Relaxed structures: Pd2Ge on GaSb(001)

The contact is strained to fit the semiconductor's face, in one or more orientations, and the learned potential PET-MAD chose the terminations. DFT then relaxed each cell, with the semiconductor's middle held.

A periodic cell with two interfaces (Ga44Ge31Pd70Sb40), relaxed in r2SCAN:
185
Lattice="4.3361 8.6722 0 -8.6722 4.3361 0 2.5306 -4.626 41.6828" pbc="T T T"
Ga -2.168 2.168 0.767
Ga -6.504 6.504 0.767
Ga -2.168 6.504 0.767
Ga 2.168 6.504 0.767
Ga -2.168 10.84 0.767
Sb -6.504 4.336 2.3
Sb -2.168 4.336 2.3
Sb 2.168 4.336 2.3
Sb -2.168 8.672 2.3
Sb 2.168 8.672 2.3
Ga 0 0 3.833
Ga -4.336 4.336 3.833
Ga 0 4.336 3.833
Ga -4.336 8.672 3.833
Ga 0 8.672 3.833
Sb -4.336 2.168 5.366
Sb 0 2.168 5.366
Sb -4.336 6.504 5.366
Sb 0 6.504 5.366
Sb -4.336 10.84 5.366
Ga -2.161 2.12 6.912
Ga -6.502 6.524 6.911
Ga -2.163 6.452 6.875
Ga 2.17 6.506 6.936
Ga -2.178 10.928 6.878
Sb -2.165 8.696 8.261
Sb -2.174 4.29 8.434
Sb 2.204 4.328 8.484
Sb -6.531 4.388 8.486
Sb 2.231 8.659 8.518
Ga -0.068 8.739 9.831
Ga -4.199 8.685 9.92
Ga -0.005 4.186 9.989
Ga -4.336 4.333 9.988
Ga 0.039 -0.006 10.187
Sb -0.262 6.533 11.258
Sb -4.725 2.157 11.461
Sb -4.118 6.53 11.461
Sb -4.023 10.73 11.618
Sb -0.053 2.199 11.811
Ga 2.176 5.806 12.325
Ga -2.562 1.343 12.761
Ga 2.403 2.793 12.834
Pd -2.092 6.348 13.165
Pd 0.674 7.564 13.531
Ga -1.602 8.756 13.721
Pd -4.543 2.271 14.247
Pd -1.269 3.173 14.16
Pd -3.547 10.238 14.261
Pd 2.048 4.579 14.495
Ge -3.399 4.617 14.579
Ga -0.289 5.495 14.634
Ge -6.611 3.709 14.654
Pd -4.373 6.99 14.743
Pd 1.312 1.72 14.837
Ge 2.903 6.953 14.826
Pd -2.159 0.591 15.05
Ge -2.934 8.441 16.28
Pd 0.164 -0.492 16.436
Pd -2.11 5.996 16.38
Ge -4.107 0.819 16.518
Ge -0.703 1.944 16.472
Pd -2.937 3.136 16.531
Pd 1.002 6.988 16.52
Pd -6.255 2.059 16.55
Ge 2.572 3.08 16.562
Pd -5.283 4.889 16.573
Pd 0.253 4.186 16.66
Pd 3.641 5.389 16.651
Pd -2.1 0.513 18.024
Pd -1.168 8.15 18.049
Pd 1.189 1.641 18.073
Pd -4.133 7.127 18.07
Ge -6.702 3.635 18.444
Ge -3.413 4.716 18.408
Ge -0.333 5.805 18.432
Ge 3.012 6.888 18.483
Pd -4.419 2.103 18.778
Pd 2.157 4.276 18.83
Pd -1.181 3.113 18.857
Pd -3.338 9.813 18.892
Pd -0.085 -0.007 20.005
Pd -5.453 5.491 20.011
Pd 0.919 7.58 19.991
Pd -2.258 6.476 20.053
Ge -2.441 1.411 20.352
Ge 0.913 2.558 20.366
Ge 4.141 3.675 20.392
Ge -1.297 9.096 20.384
Pd -6.348 2.827 20.747
Pd -3.206 3.805 20.702
Pd 0.101 4.904 20.696
Pd 3.27 6.019 20.771
Pd -1.002 2.684 22.204
Ge -1.842 5.249 22.246
Ge 0.339 -1.23 22.251
Pd -1.926 -0.075 22.283
Pd 1.408 1.066 22.287
Pd -4.225 1.645 22.319
Pd 2.248 3.804 22.314
Ge -5.048 4.264 22.309
Ge 1.362 6.326 22.328
Pd -4.038 6.531 22.324
Pd -0.799 7.571 22.302
Pd -3.132 9.276 22.257
Pd -6.378 2.821 23.81
Pd -3.141 3.861 23.843
Pd 0.023 4.872 23.845
Pd 3.334 5.993 23.818
Ge -2.332 1.492 24.172
Ge 0.816 2.555 24.18
Ge 4.163 3.679 24.242
Ge -1.295 9.1 24.166
Pd -0.091 -0.002 24.488
Pd 3.187 1.176 24.632
Pd -2.234 6.493 24.564
Pd 1.003 7.502 24.64
Pd -4.317 2.084 25.687
Pd 5.374 5.477 25.703
Pd 2.039 4.269 25.761
Pd -1.228 3.314 25.875
Ge 1.917 -0.624 26.062
Ge -3.426 4.785 26.137
Ge 3.114 6.91 26.088
Ge -0.298 5.736 26.17
Pd -1.997 0.602 26.483
Pd 1.002 1.677 26.496
Pd -1.064 8.191 26.461
Pd -4.107 7.203 26.569
Pd 1.109 7.023 27.841
Pd 3.318 0.715 27.878
Pd -6.137 2.181 27.857
Pd 3.555 5.296 27.895
Pd 0.116 -0.529 28.04
Ge -3.99 0.868 27.996
Ge 2.417 3.073 28.015
Pd -3.018 3.292 28.084
Ge -0.846 2.055 28.154
Pd 0.259 4.278 28.244
Pd -1.895 6.173 28.236
Ge -2.769 8.652 28.23
Pd 4.333 2.987 29.534
Pd -2.099 0.548 29.643
Ga 2.332 -0.562 29.731
Ga 2.831 6.803 29.68
Pd 1.022 1.761 29.817
Ga -3.481 5.071 29.819
Ga -0.124 6.241 30.012
Pd 0.793 -2.571 30.14
Pd -4.562 1.972 30.167
Sb 0.437 3.908 31.406
Sb 0.333 -0.254 31.635
Sb -4.066 -0.218 31.582
Sb 4.691 4.114 31.817
Sb -3.969 3.738 31.998
Ga -1.923 -0.283 33.203
Ga -1.618 3.958 33.177
Ga 2.454 4.114 33.173
Ga 2.456 -0.204 33.334
Ga -1.806 8.407 33.285
Sb -1.775 6.162 34.738
Sb 2.518 -2.432 34.806
Sb -1.78 1.855 34.786
Sb 2.513 1.979 34.794
Sb 2.511 6.232 34.768
Ga 0.363 -2.458 36.317
Ga -3.973 1.878 36.317
Ga 0.363 1.878 36.317
Ga 4.699 1.878 36.317
Ga 0.363 6.214 36.317
Sb -3.973 -0.29 37.85
Sb 0.363 -0.29 37.85
Sb -3.973 4.046 37.85
Sb 0.363 4.046 37.85
Sb 4.699 4.046 37.85
Ga -1.805 -0.29 39.383
Ga 2.531 -0.29 39.383
Ga -1.805 4.046 39.383
Ga 2.531 4.046 39.383
Ga -1.805 8.382 39.383
Sb 2.531 -2.458 40.916
Sb -1.806 1.878 40.916
Sb 2.531 1.878 40.916
Sb -1.806 6.214 40.916
Sb 2.531 6.214 40.916

A periodic cell with two interfaces (Ga47Ge35Pd81Sb48), relaxed in r2SCAN:
211
Lattice="4.3361 8.6722 0 -8.6722 8.6722 0 -3.1303 -3.0874 39.3627" pbc="T T T"
Ga -2.168 2.168 0.766
Ga -6.504 6.504 0.766
Ga -2.168 6.504 0.766
Ga 2.168 6.504 0.766
Ga -6.504 10.84 0.766
Ga -2.168 10.84 0.766
Sb -2.168 4.336 2.3
Sb -6.504 8.672 2.3
Sb -2.168 8.672 2.3
Sb 2.168 8.672 2.3
Sb -6.504 13.008 2.3
Sb -2.168 13.008 2.3
Ga -4.336 4.336 3.833
Ga 0 4.336 3.833
Ga -8.672 8.672 3.833
Ga -4.336 8.672 3.833
Ga 0 8.672 3.833
Ga -4.336 13.008 3.833
Sb 0 2.168 5.366
Sb -4.336 6.504 5.366
Sb 0 6.504 5.366
Sb -4.336 10.84 5.366
Sb 0 10.84 5.366
Sb -4.336 15.176 5.366
Ga -2.183 2.125 6.908
Ga -6.493 6.412 6.919
Ga -2.191 6.511 6.913
Ga 2.169 6.533 6.872
Ga -6.486 10.839 6.907
Ga -2.184 10.92 6.934
Sb -2.281 4.309 8.405
Sb -6.505 8.616 8.378
Sb -2.273 8.718 8.434
Sb -6.335 13.061 8.384
Sb 2.154 8.639 8.475
Sb -2.081 13.009 8.61
Ga 0.043 4.349 9.622
Ga -0.094 8.706 9.931
Ga -8.628 8.355 9.998
Ga -4.429 8.61 10.068
Ga -4.285 13.321 10.173
Ga -4.212 4.417 10.357
Sb 0.116 2.171 11.076
Sb -0.49 6.383 11.201
Sb -5.715 10.695 11.616
Pd -8.215 6.611 11.667
Sb 0.028 10.733 11.67
Sb -5.493 6.503 11.893
Sb 2.151 6.951 12.346
Pd -2.851 5.797 12.433
Pd -3.972 8.804 12.539
Pd -4.601 12.772 12.615
Pd -1.897 2.117 12.676
Pd 0.618 2.942 13.79
Ge -3.188 11.098 13.826
Ge -1.471 4.199 13.94
Pd -6.336 4.615 13.862
Pd -0.255 6.359 13.912
Pd -7.113 8.133 13.887
Pd -1.16 9.812 13.873
Ge -0.476 0.716 14.144
Ge -2.333 7.647 14.054
Pd -3.863 3.461 14.216
Ge -3.991 14.669 14.178
Pd 1.431 8.676 14.297
Pd -5.593 10.46 14.288
Pd -6.423 13.929 14.447
Pd -4.711 6.842 14.478
Pd -3.465 9.243 15.605
Pd -4.258 12.596 15.629
Pd -1.738 2.274 15.68
Pd -2.56 5.615 15.661
Pd -9.493 7.494 15.749
Ge -4.052 1.54 15.994
Ge -4.911 4.902 16.024
Ge -5.778 8.51 16.023
Ge -6.621 11.941 16.018
Ge 1.145 6.812 16.054
Pd -0.09 4.533 16.315
Pd -1.046 8.011 16.325
Pd -7.069 6.262 16.431
Pd -7.932 9.798 16.387
Pd -1.866 11.455 16.364
Pd -4.033 7.141 17.622
Pd -5.783 14.069 17.645
Pd -2.296 0.205 17.705
Pd -3.19 3.646 17.701
Pd -4.906 10.644 17.664
Ge -0.973 2.407 18.022
Ge -1.839 5.828 17.994
Ge -2.713 9.337 17.968
Ge -3.56 12.813 18.002
Ge -8.747 7.6 18.081
Pd -5.633 4.851 18.424
Pd 0.412 6.554 18.397
Pd -6.48 8.347 18.405
Pd -0.45 10.028 18.397
Pd -7.377 11.794 18.407
Pd -2.387 2.002 20.005
Ge -4.424 3.326 20.007
Pd -0.746 4.317 20.001
Ge 1.624 5.04 19.995
Pd -3.24 5.516 19.995
Pd -7.642 6.14 19.989
Ge -5.27 6.846 19.983
Pd -10.178 7.204 20.033
Pd -1.605 7.813 19.958
Ge 0.775 8.494 19.986
Pd -4.078 9.004 19.987
Pd -8.525 9.558 19.978
Ge -6.129 10.308 19.984
Pd -2.459 11.318 20.044
Pd -4.95 12.489 20.002
Pd -5.623 4.9 21.561
Pd 0.384 6.53 21.573
Pd -6.485 8.384 21.586
Pd -0.436 10.012 21.552
Pd -7.371 11.734 21.616
Ge -0.974 2.317 21.952
Ge -1.879 5.864 21.985
Ge -8.749 7.587 22.009
Ge -2.691 9.333 21.996
Ge -3.561 12.927 22.004
Pd -2.34 0.091 22.338
Pd -3.188 3.668 22.327
Pd -4.824 10.698 22.345
Pd -5.824 14.031 22.328
Pd -4.054 7.208 22.365
Pd -6.26 2.859 23.531
Pd -0.228 4.472 23.585
Pd -1.034 7.945 23.642
Pd -8.003 9.677 23.602
Pd -7.03 6.396 23.652
Ge -4.129 1.433 23.911
Ge -4.975 5.141 23.936
Ge 1.144 6.562 23.953
Ge -5.742 8.641 23.977
Ge -6.582 11.974 23.977
Pd -1.798 2.127 24.252
Pd -2.626 5.76 24.33
Pd -9.513 7.269 24.362
Pd -3.375 9.256 24.4
Pd -4.275 12.8 24.416
Pd -3.988 3.444 25.363
Pd -3.01 -0.171 25.501
Pd -4.692 7.07 25.648
Ge -1.575 4.068 25.762
Pd -5.522 10.501 25.752
Pd -6.4 13.872 25.849
Ge -9.297 9.335 25.852
Ge -2.958 11.266 25.872
Pd -8.136 11.537 25.947
Ge -2.315 7.618 26.041
Pd -7.227 8.131 26.028
Pd -0.291 6.223 26.129
Pd -0.981 9.775 26.207
Pd -6.21 4.82 26.308
Ge -8.373 5.964 26.259
Pd -2.349 2.096 27.218
Pd -2.939 5.382 27.319
Pd -3.45 9.339 27.453
Pd -9.869 7.652 27.633
Pd -4.248 12.396 27.674
Ga -4.612 3.336 27.814
Ga 0.58 7.934 27.817
Ga -6.658 12.248 27.773
Ga -5.604 7.981 27.878
Pd -7.439 9.879 28.315
Ga -0.535 3.345 28.395
Sb -5.377 1.139 29.198
Sb -5.363 5.647 29.195
Sb -0.911 5.808 29.248
Sb -9.67 5.644 29.334
Sb -4.985 10.318 29.356
Sb -1.272 0.919 29.453
Ga -3.166 5.637 30.777
Ga -7.495 9.892 30.831
Ga -7.481 5.559 30.863
Ga 1.197 5.559 30.93
Ga -3.354 1.231 31.041
Ga -2.996 9.908 31.076
Sb -3.136 3.478 32.417
Sb -7.451 7.744 32.412
Sb -7.48 12.041 32.422
Sb -3.152 -0.959 32.496
Sb -7.445 3.459 32.486
Sb -3.134 7.701 32.478
Ga -5.298 3.417 33.997
Ga -0.962 3.417 33.997
Ga -9.634 7.753 33.997
Ga -5.298 7.753 33.997
Ga -0.962 7.753 33.997
Ga -5.298 12.089 33.997
Sb -5.298 1.249 35.53
Sb -0.962 1.249 35.53
Sb -9.634 5.585 35.53
Sb -5.298 5.585 35.53
Sb -0.962 5.585 35.53
Sb -5.298 9.921 35.53
Ga -3.13 1.249 37.063
Ga -7.466 5.585 37.063
Ga -3.13 5.585 37.063
Ga 1.206 5.585 37.063
Ga -7.466 9.921 37.063
Ga -3.13 9.921 37.063
Sb -3.13 -0.919 38.596
Sb -7.466 3.417 38.596
Sb -3.13 3.417 38.596
Sb -7.466 7.753 38.596
Sb -3.13 7.753 38.596
Sb -7.466 12.089 38.596
